Relaxed structures from a DFT study of Sb on Cu's site at the intrinsic stacking fault on (111) in Cu (Fm-3m)

They can include metastable forms and reference structures, such as a clean host or a free molecule. Learned potentials proposed many of the starting structures, and made any amorphous part.

A guest at one site (Cu131Sb), relaxed in r2SCAN:
132
Lattice="7.5852 -4.3793 0 0 8.7586 0 0 0 22.7193" pbc="T T T"
Cu 5.055 -2.918 2.048
Cu 7.584 -2.919 2.04
Cu 3.792 -0.729 2.045
Cu 6.318 -0.729 2.048
Cu 2.53 1.461 2.04
Cu 5.059 1.462 2.048
Cu 1.264 3.649 2.045
Cu 6.322 3.65 2.045
Cu 3.795 3.65 2.048
Cu 0.001 5.836 2.048
Cu 2.528 5.836 2.048
Cu 1.264 8.027 2.04
Cu 6.32 -3.647 4.097
Cu 5.051 -1.456 4.105
Cu 7.582 -1.46 4.097
Cu 1.264 0.73 4.086
Cu 3.793 0.733 4.097
Cu 6.321 0.73 4.109
Cu 2.531 2.919 4.097
Cu 5.063 2.923 4.105
Cu 1.264 5.102 4.105
Cu 3.793 5.109 4.109
Cu 0.002 7.297 4.097
Cu 2.527 7.297 4.097
Cu 6.306 -2.181 6.149
Cu 2.53 -0.001 6.143
Cu 1.264 2.191 6.143
Cu 3.808 2.199 6.149
Cu 7.584 4.378 6.143
Cu 1.264 6.551 6.149
Cu 5.052 0.007 6.166
Cu 7.581 -0.008 6.166
Cu 6.329 2.19 6.166
Cu 2.532 4.372 6.166
Cu 5.061 4.386 6.166
Cu 3.784 6.569 6.166
Cu 5.043 -2.912 8.228
Cu 7.544 -2.896 8.163
Cu 3.797 -0.732 8.226
Cu 6.307 -0.722 8.228
Cu 2.569 1.483 8.163
Cu 5.071 1.468 8.228
Cu 6.317 3.647 8.226
Cu 1.264 3.654 8.226
Cu 3.806 3.657 8.228
Cu 0 5.823 8.228
Cu 2.528 5.823 8.228
Cu 1.264 7.981 8.163
Cu 5.052 -1.457 10.319
Cu 7.54 -1.395 10.319
Sb 1.264 0.73 10.322
Cu 3.871 0.737 10.319
Cu 6.321 0.73 10.318
Cu 7.552 2.848 10.319
Cu 5.061 2.922 10.319
Cu 2.573 2.984 10.319
Cu 1.264 5.104 10.319
Cu 3.793 5.109 10.318
Cu 6.243 5.116 10.319
Cu 2.562 7.228 10.319
Cu 3.797 -0.733 12.419
Cu 6.308 -0.721 12.416
Cu 7.584 1.444 12.416
Cu 5.071 1.466 12.416
Cu 6.316 3.647 12.419
Cu 1.264 3.655 12.419
Cu 3.805 3.658 12.416
Cu 2.53 5.824 12.416
Cu 5.043 5.846 12.416
Cu 7.544 -2.896 12.478
Cu 2.57 1.484 12.478
Cu 1.264 7.981 12.478
Cu 2.539 -1.464 14.492
Cu 5.063 -1.463 14.487
Cu 1.264 0.73 14.5
Cu 3.801 0.723 14.492
Cu 6.321 0.73 14.487
Cu 0.001 2.93 14.492
Cu 2.527 2.93 14.492
Cu 5.051 2.916 14.487
Cu 7.575 2.915 14.492
Cu 1.264 5.116 14.487
Cu 3.793 5.109 14.487
Cu 6.312 5.103 14.492
Cu 3.795 -2.19 16.544
Cu 6.324 -2.191 16.543
Cu 2.53 -0.001 16.548
Cu 5.058 -0.002 16.544
Cu 1.264 2.192 16.548
Cu 3.79 2.188 16.543
Cu 6.319 2.189 16.544
Cu 0.001 4.382 16.544
Cu 2.528 4.382 16.544
Cu 5.055 4.378 16.544
Cu 7.584 4.378 16.548
Cu 1.264 6.572 16.543
Cu 5.058 -2.919 18.598
Cu 1.264 -0.73 18.602
Cu 3.793 -0.73 18.6
Cu 6.321 -0.731 18.598
Cu 0 1.46 18.602
Cu 2.528 1.46 18.602
Cu 5.056 1.46 18.598
Cu 3.792 3.649 18.598
Cu 6.32 3.649 18.6
Cu 1.264 3.65 18.6
Cu 0 5.84 18.598
Cu 2.528 5.84 18.598
Cu 6.32 -3.649 20.654
Cu 5.056 -1.459 20.654
Cu 7.584 -1.459 20.654
Cu 1.264 0.73 20.655
Cu 3.794 0.73 20.654
Cu 6.321 0.73 20.653
Cu 2.529 2.92 20.654
Cu 5.058 2.92 20.654
Cu 1.264 5.108 20.654
Cu 3.793 5.109 20.653
Cu 0 7.298 20.654
Cu 2.529 7.298 20.654
Cu 3.792 -2.19 22.71
Cu 6.319 -2.189 22.709
Cu 0 0 22.707
Cu 2.529 0 22.707
Cu 5.056 0.001 22.71
Cu 1.264 2.19 22.707
Cu 3.794 2.191 22.709
Cu 6.322 2.19 22.71
Cu 0 4.379 22.71
Cu 2.529 4.379 22.71
Cu 5.057 4.38 22.71
Cu 1.264 6.567 22.709

A guest at one site (Cu131Sb), relaxed in r2SCAN:
132
Lattice="7.5852 -4.3793 0 0 8.7586 0 0 0 22.7193" pbc="T T T"
Cu 5.057 -2.92 2.043
Cu 7.584 -2.917 2.032
Cu 3.791 -0.733 2.032
Cu 6.314 -0.726 2.041
Cu 2.528 1.46 2.02
Cu 5.058 1.463 2.032
Cu 1.261 3.649 2.032
Cu 3.796 3.649 2.032
Cu 6.328 3.654 2.041
Cu 0 5.839 2.043
Cu 2.528 5.831 2.041
Cu 1.266 8.026 2.032
Cu 6.325 -3.642 4.102
Cu 5.048 -1.46 4.102
Cu 7.569 -1.45 4.084
Cu 1.263 0.729 4.076
Cu 3.794 0.729 4.076
Cu 6.317 0.737 4.102
Cu 2.528 2.921 4.076
Cu 5.073 2.929 4.084
Cu 1.26 5.102 4.102
Cu 3.797 5.102 4.102
Cu 0.009 7.299 4.102
Cu 2.528 7.28 4.084
Cu 2.528 -0.048 6.096
Cu 1.223 2.213 6.096
Cu 3.834 2.213 6.096
Cu 6.308 -2.182 6.166
Cu 5.062 -0.003 6.159
Cu 7.572 0.008 6.166
Cu 6.334 2.197 6.166
Cu 2.528 4.385 6.159
Cu 5.07 4.387 6.166
Cu 7.58 4.376 6.159
Cu 1.264 6.554 6.166
Cu 3.793 6.554 6.166
Cu 5.057 -2.92 8.252
Cu 7.507 -2.918 8.251
Cu 3.83 -0.798 8.251
Cu 6.319 -0.729 8.252
Sb 2.528 1.46 8.255
Cu 5.135 1.461 8.251
Cu 1.224 3.716 8.251
Cu 3.833 3.716 8.251
Cu 6.323 3.65 8.252
Cu 0 5.839 8.252
Cu 2.528 5.837 8.252
Cu 1.227 7.96 8.251
Cu 5.067 -1.468 10.342
Cu 7.578 -1.456 10.349
Cu 6.334 0.725 10.342
Cu 5.064 2.924 10.349
Cu 7.575 2.911 10.342
Cu 1.262 5.123 10.342
Cu 3.795 5.123 10.342
Cu 6.308 5.104 10.342
Cu 2.528 7.29 10.349
Cu 1.222 0.705 10.407
Cu 3.835 0.705 10.407
Cu 2.528 2.969 10.407
Cu 5.057 -2.92 12.42
Cu 7.577 -2.913 12.426
Cu 3.791 -0.74 12.426
Cu 6.314 -0.726 12.421
Cu 2.528 1.46 12.432
Cu 5.065 1.466 12.426
Cu 1.254 3.653 12.426
Cu 3.802 3.653 12.426
Cu 6.328 3.654 12.421
Cu 0 5.839 12.42
Cu 2.528 5.831 12.421
Cu 1.266 8.018 12.426
Cu 6.32 -3.649 14.482
Cu 5.057 -1.461 14.482
Cu 7.583 -1.459 14.482
Cu 1.262 0.729 14.484
Cu 3.795 0.729 14.484
Cu 6.322 0.73 14.482
Cu 2.528 2.922 14.484
Cu 5.059 2.921 14.482
Cu 1.264 5.11 14.482
Cu 3.793 5.11 14.482
Cu 0 7.298 14.482
Cu 2.528 7.297 14.482
Cu 3.792 -2.19 16.536
Cu 6.321 -2.189 16.536
Cu 2.528 -0.001 16.536
Cu 5.058 -0.001 16.536
Cu 1.264 2.19 16.536
Cu 3.793 2.19 16.536
Cu 6.321 2.19 16.536
Cu 0 4.379 16.536
Cu 2.528 4.381 16.536
Cu 5.057 4.379 16.536
Cu 7.584 4.379 16.536
Cu 1.264 6.569 16.536
Cu 5.057 -2.92 18.59
Cu 1.264 -0.73 18.59
Cu 3.793 -0.73 18.59
Cu 6.321 -0.73 18.592
Cu 0 1.46 18.59
Cu 2.528 1.46 18.589
Cu 5.057 1.46 18.59
Cu 1.264 3.65 18.59
Cu 3.793 3.65 18.59
Cu 6.321 3.65 18.592
Cu 0 5.839 18.59
Cu 2.528 5.839 18.592
Cu 6.321 -3.648 20.646
Cu 5.056 -1.46 20.646
Cu 7.584 -1.459 20.645
Cu 1.264 0.73 20.642
Cu 3.793 0.73 20.642
Cu 6.321 0.731 20.646
Cu 2.528 2.92 20.642
Cu 5.058 2.92 20.645
Cu 1.263 5.109 20.646
Cu 3.793 5.109 20.646
Cu 0.001 7.299 20.646
Cu 2.528 7.297 20.645
Cu 6.319 -2.187 22.703
Cu 0.002 0.001 22.699
Cu 2.528 -0.002 22.694
Cu 5.055 0.001 22.699
Cu 7.582 0.001 22.703
Cu 1.262 2.191 22.694
Cu 3.794 2.191 22.694
Cu 6.323 2.192 22.703
Cu 2.528 4.377 22.699
Cu 5.06 4.38 22.703
Cu 1.265 6.566 22.703
Cu 3.792 6.566 22.703

A guest at one site (Cu131Sb), relaxed in r2SCAN:
132
Lattice="7.5852 -4.3793 0 0 8.7586 0 0 0 22.7193" pbc="T T T"
Cu 5.04 -2.91 2.019
Cu 1.266 -0.731 2.011
Cu 3.788 -0.722 2.037
Cu 6.317 -0.737 2.037
Cu 0 1.462 2.011
Cu 2.545 1.469 2.019
Cu 5.065 1.46 2.037
Cu 1.269 3.642 2.037
Cu 6.319 3.649 2.011
Cu 3.797 3.657 2.037
Cu 0 5.82 2.019
Cu 2.52 5.839 2.037
Cu 6.279 -3.625 4.03
Cu 1.306 0.754 4.03
Cu 0 7.251 4.03
Cu 2.534 -1.463 4.094
Cu 5.044 -1.452 4.101
Cu 3.806 0.737 4.101
Cu 6.321 0.715 4.101
Cu 0 2.926 4.094
Cu 2.541 2.927 4.101
Cu 5.051 2.916 4.094
Cu 1.265 5.094 4.101
Cu 3.78 5.116 4.101
Cu 3.792 -2.189 6.188
Cu 6.282 -2.123 6.188
Sb 0 0 6.186
Cu 2.606 0.001 6.188
Cu 5.057 0 6.188
Cu 6.283 2.122 6.188
Cu 3.793 2.19 6.188
Cu 1.304 2.257 6.188
Cu 0 4.378 6.188
Cu 2.528 4.379 6.188
Cu 4.979 4.38 6.188
Cu 1.303 6.501 6.188
Cu 5.05 -2.916 8.28
Cu 1.306 -0.754 8.341
Cu 3.805 -0.736 8.274
Cu 6.32 -0.716 8.274
Cu 0 1.508 8.341
Cu 2.535 1.464 8.28
Cu 5.045 1.452 8.274
Cu 3.78 3.643 8.274
Cu 6.279 3.625 8.341
Cu 1.265 3.663 8.274
Cu 0 5.831 8.28
Cu 2.54 5.831 8.274
Cu 5.064 -1.459 10.342
Cu 3.79 0.724 10.342
Cu 6.317 0.735 10.342
Cu 2.522 2.921 10.342
Cu 1.268 5.115 10.342
Cu 3.795 5.103 10.342
Cu 6.319 -3.649 10.363
Cu 2.543 -1.468 10.359
Cu 1.266 0.731 10.363
Cu 0 2.936 10.359
Cu 5.042 2.911 10.359
Cu 0 7.297 10.363
Cu 5.054 -2.918 12.414
Cu 1.267 -0.731 12.421
Cu 3.794 -0.729 12.416
Cu 6.32 -0.729 12.416
Cu 0 1.462 12.421
Cu 2.531 1.461 12.414
Cu 5.057 1.458 12.416
Cu 6.319 3.648 12.421
Cu 1.266 3.65 12.416
Cu 3.791 3.65 12.416
Cu 0 5.836 12.414
Cu 2.528 5.837 12.416
Cu 6.32 -3.649 14.476
Cu 2.53 -1.461 14.475
Cu 5.057 -1.46 14.473
Cu 1.265 0.73 14.476
Cu 3.792 0.73 14.473
Cu 6.321 0.73 14.473
Cu 0 2.921 14.475
Cu 2.528 2.919 14.473
Cu 5.055 2.919 14.475
Cu 1.264 5.109 14.473
Cu 3.793 5.109 14.473
Cu 0 7.298 14.476
Cu 3.793 -2.19 16.528
Cu 6.321 -2.189 16.527
Cu 0 0 16.527
Cu 2.529 0 16.527
Cu 5.057 0 16.527
Cu 1.265 2.19 16.527
Cu 3.792 2.19 16.528
Cu 6.321 2.189 16.527
Cu 0 4.379 16.528
Cu 2.528 4.379 16.527
Cu 5.056 4.379 16.527
Cu 1.265 6.568 16.527
Cu 5.055 -2.919 18.581
Cu 1.265 -0.73 18.579
Cu 3.793 -0.729 18.582
Cu 6.32 -0.73 18.582
Cu 0 1.46 18.579
Cu 2.53 1.461 18.581
Cu 5.057 1.459 18.582
Cu 1.265 3.649 18.582
Cu 6.321 3.649 18.579
Cu 3.793 3.65 18.582
Cu 0 5.838 18.581
Cu 2.528 5.839 18.582
Cu 6.319 -3.648 20.63
Cu 2.527 -1.459 20.635
Cu 5.054 -1.459 20.638
Cu 1.266 0.731 20.63
Cu 3.795 0.732 20.638
Cu 6.322 0.727 20.638
Cu 0 2.918 20.635
Cu 2.531 2.92 20.638
Cu 5.058 2.921 20.635
Cu 1.263 5.106 20.638
Cu 3.791 5.111 20.638
Cu 0 7.297 20.63
Cu 3.785 -2.185 22.695
Cu 6.318 -2.19 22.687
Cu 0 0 22.674
Cu 2.53 0.003 22.687
Cu 5.057 0 22.698
Cu 1.268 2.189 22.687
Cu 3.8 2.194 22.695
Cu 6.323 2.187 22.687
Cu 0 4.371 22.695
Cu 2.528 4.379 22.698
Cu 5.055 4.382 22.687
Cu 1.262 6.566 22.687

A guest at one site (Cu131Sb), relaxed in r2SCAN:
132
Lattice="7.5852 -4.3793 0 0 8.7586 0 0 0 22.7193" pbc="T T T"
Cu 5.057 -2.92 2.059
Cu 7.507 -2.92 2.059
Cu 3.831 -0.797 2.059
Cu 6.321 -0.73 2.059
Sb 2.528 1.46 2.059
Cu 5.135 1.46 2.059
Cu 6.321 3.649 2.059
Cu 1.225 3.717 2.059
Cu 3.832 3.717 2.059
Cu 0 5.839 2.059
Cu 2.528 5.839 2.059
Cu 1.225 7.961 2.059
Cu 5.069 -1.467 4.146
Cu 6.334 0.723 4.146
Cu 7.573 2.912 4.146
Cu 1.264 5.124 4.146
Cu 3.793 5.124 4.146
Cu 6.308 5.102 4.146
Cu 7.58 -1.457 4.153
Cu 1.223 0.706 4.216
Cu 3.834 0.706 4.216
Cu 5.062 2.923 4.153
Cu 2.528 2.967 4.216
Cu 2.528 7.292 4.153
Cu 3.797 -2.182 6.209
Cu 6.325 -2.197 6.209
Cu 2.528 -0.002 6.235
Cu 5.073 -0.009 6.227
Cu 1.263 2.19 6.235
Cu 3.794 2.19 6.235
Cu 6.317 2.182 6.209
Cu 0.008 4.379 6.209
Cu 2.528 4.398 6.227
Cu 5.048 4.379 6.209
Cu 7.569 4.37 6.227
Cu 1.26 6.576 6.209
Cu 5.057 -2.92 8.267
Cu 7.584 -2.922 8.278
Cu 3.796 -0.73 8.278
Cu 6.328 -0.734 8.269
Cu 2.528 1.46 8.289
Cu 5.058 1.457 8.278
Cu 6.314 3.645 8.269
Cu 1.266 3.652 8.278
Cu 3.791 3.652 8.278
Cu 0 5.839 8.267
Cu 2.528 5.847 8.269
Cu 1.261 8.029 8.278
Cu 2.528 -1.459 10.333
Cu 5.059 -1.46 10.33
Cu 1.262 0.729 10.337
Cu 3.794 0.729 10.337
Cu 6.323 0.728 10.33
Cu 0.001 2.919 10.333
Cu 2.528 2.922 10.337
Cu 5.056 2.919 10.333
Cu 7.583 2.919 10.33
Cu 1.265 5.112 10.33
Cu 3.792 5.112 10.33
Cu 6.319 5.107 10.33
Cu 5.057 -2.92 12.395
Cu 7.583 -2.919 12.397
Cu 3.793 -0.732 12.397
Cu 6.32 -0.729 12.397
Cu 2.528 1.46 12.398
Cu 5.059 1.46 12.397
Cu 6.322 3.65 12.397
Cu 1.263 3.651 12.397
Cu 3.794 3.651 12.397
Cu 0 5.839 12.395
Cu 2.528 5.838 12.397
Cu 1.264 8.027 12.397
Cu 6.321 -3.649 14.456
Cu 5.056 -1.46 14.456
Cu 7.584 -1.459 14.454
Cu 1.264 0.73 14.452
Cu 3.793 0.73 14.452
Cu 6.321 0.731 14.456
Cu 2.528 2.92 14.452
Cu 5.058 2.92 14.454
Cu 1.264 5.109 14.456
Cu 3.793 5.109 14.456
Cu 0.001 7.298 14.456
Cu 2.528 7.297 14.454
Cu 6.319 -2.188 16.511
Cu 0.002 0.001 16.507
Cu 2.528 -0.002 16.502
Cu 5.055 0.001 16.507
Cu 7.582 0.001 16.511
Cu 1.263 2.191 16.502
Cu 3.794 2.191 16.502
Cu 6.323 2.192 16.511
Cu 2.528 4.377 16.507
Cu 5.06 4.38 16.511
Cu 1.265 6.566 16.511
Cu 3.792 6.566 16.511
Cu 2.528 1.46 18.547
Cu 5.057 -2.92 18.57
Cu 7.584 -2.917 18.559
Cu 3.791 -0.732 18.559
Cu 6.314 -0.726 18.567
Cu 5.058 1.463 18.559
Cu 1.261 3.649 18.559
Cu 3.796 3.649 18.559
Cu 6.328 3.654 18.567
Cu 0 5.839 18.57
Cu 2.528 5.831 18.567
Cu 1.266 8.026 18.559
Cu 6.325 -3.642 20.628
Cu 5.048 -1.46 20.628
Cu 7.569 -1.45 20.61
Cu 1.263 0.729 20.602
Cu 3.794 0.729 20.602
Cu 6.317 0.737 20.628
Cu 2.528 2.921 20.602
Cu 5.073 2.929 20.61
Cu 1.26 5.102 20.628
Cu 3.797 5.102 20.628
Cu 0.009 7.299 20.628
Cu 2.528 7.28 20.61
Cu 2.528 -0.048 22.621
Cu 1.223 2.214 22.621
Cu 3.834 2.214 22.621
Cu 6.308 -2.183 22.692
Cu 5.062 -0.003 22.684
Cu 7.573 0.008 22.692
Cu 6.334 2.197 22.692
Cu 2.528 4.386 22.684
Cu 5.069 4.387 22.692
Cu 7.58 4.376 22.684
Cu 1.264 6.554 22.692
Cu 3.793 6.554 22.692

A guest at one site (Cu131Sb), relaxed in r2SCAN:
132
Lattice="7.5852 -4.3793 0 0 8.7586 0 0 0 22.7193" pbc="T T T"
Cu 5.051 -2.916 2.089
Cu 3.805 -0.737 2.082
Cu 6.32 -0.715 2.082
Cu 2.534 1.463 2.089
Cu 5.044 1.452 2.082
Cu 3.78 3.643 2.082
Cu 1.265 3.664 2.082
Cu 0 5.833 2.089
Cu 2.541 5.831 2.082
Cu 1.306 -0.754 2.152
Cu 0 1.508 2.152
Cu 6.279 3.625 2.152
Cu 5.065 -1.46 4.146
Cu 3.788 0.722 4.146
Cu 6.317 0.737 4.146
Cu 2.52 2.92 4.146
Cu 1.269 5.116 4.146
Cu 3.797 5.102 4.146
Cu 6.319 -3.649 4.171
Cu 2.545 -1.469 4.164
Cu 1.266 0.731 4.171
Cu 0 2.938 4.164
Cu 5.041 2.91 4.164
Cu 0 7.297 4.171
Cu 3.8 -2.194 6.206
Cu 6.323 -2.187 6.214
Cu 0 0 6.226
Cu 2.53 -0.003 6.214
Cu 5.057 0 6.204
Cu 1.262 2.192 6.214
Cu 3.785 2.186 6.206
Cu 6.318 2.19 6.214
Cu 0 4.388 6.206
Cu 2.528 4.379 6.204
Cu 5.056 4.376 6.214
Cu 1.267 6.569 6.214
Cu 5.058 -2.92 8.265
Cu 1.266 -0.731 8.27
Cu 3.794 -0.732 8.262
Cu 6.322 -0.727 8.262
Cu 0 1.462 8.27
Cu 2.527 1.459 8.265
Cu 5.054 1.459 8.262
Cu 3.791 3.647 8.262
Cu 6.319 3.648 8.27
Cu 1.263 3.652 8.262
Cu 0 5.841 8.265
Cu 2.531 5.838 8.262
Cu 6.32 -3.649 10.324
Cu 2.53 -1.461 10.323
Cu 5.057 -1.459 10.322
Cu 1.265 0.73 10.324
Cu 3.793 0.729 10.322
Cu 6.32 0.73 10.322
Cu 0 2.922 10.323
Cu 2.528 2.92 10.322
Cu 5.055 2.918 10.323
Cu 1.265 5.109 10.322
Cu 3.792 5.108 10.322
Cu 0 7.298 10.324
Cu 5.055 -2.918 12.387
Cu 1.265 -0.73 12.385
Cu 3.793 -0.729 12.388
Cu 6.32 -0.73 12.388
Cu 0 1.461 12.385
Cu 2.53 1.461 12.387
Cu 5.057 1.459 12.388
Cu 1.265 3.649 12.388
Cu 6.32 3.649 12.385
Cu 3.792 3.65 12.388
Cu 0 5.837 12.387
Cu 2.528 5.839 12.388
Cu 6.319 -3.648 14.44
Cu 2.527 -1.459 14.444
Cu 5.054 -1.459 14.448
Cu 1.266 0.731 14.44
Cu 3.794 0.732 14.448
Cu 6.322 0.727 14.448
Cu 0 2.918 14.444
Cu 2.531 2.92 14.448
Cu 5.058 2.92 14.444
Cu 1.263 5.107 14.448
Cu 3.791 5.111 14.448
Cu 0 7.297 14.44
Cu 3.785 -2.186 16.504
Cu 6.318 -2.19 16.495
Cu 0 0 16.483
Cu 2.53 0.003 16.495
Cu 5.057 0 16.506
Cu 1.267 2.189 16.495
Cu 3.8 2.194 16.504
Cu 6.323 2.187 16.495
Cu 0 4.371 16.504
Cu 2.528 4.379 16.506
Cu 5.056 4.382 16.495
Cu 1.262 6.566 16.495
Cu 5.041 -2.91 18.546
Cu 1.266 -0.731 18.538
Cu 0 1.461 18.538
Cu 2.545 1.469 18.546
Cu 6.319 3.649 18.538
Cu 0 5.82 18.546
Cu 3.788 -0.722 18.564
Cu 6.317 -0.737 18.564
Cu 5.065 1.46 18.564
Cu 1.269 3.642 18.564
Cu 3.797 3.657 18.564
Cu 2.52 5.839 18.564
Cu 6.279 -3.625 20.558
Cu 2.534 -1.463 20.62
Cu 5.044 -1.452 20.628
Cu 3.805 0.737 20.628
Cu 6.32 0.715 20.628
Cu 1.306 0.754 20.558
Cu 0 2.926 20.62
Cu 2.541 2.927 20.628
Cu 5.051 2.916 20.62
Cu 1.265 5.095 20.628
Cu 3.78 5.116 20.628
Cu 0 7.251 20.558
Cu 3.793 -2.19 22.714
Cu 6.282 -2.122 22.714
Sb 0 0 22.714
Cu 2.606 0 22.714
Cu 5.057 0 22.714
Cu 6.282 2.122 22.714
Cu 3.793 2.19 22.714
Cu 1.303 2.257 22.714
Cu 0 4.379 22.714
Cu 2.528 4.379 22.714
Cu 4.979 4.379 22.714
Cu 1.303 6.502 22.714
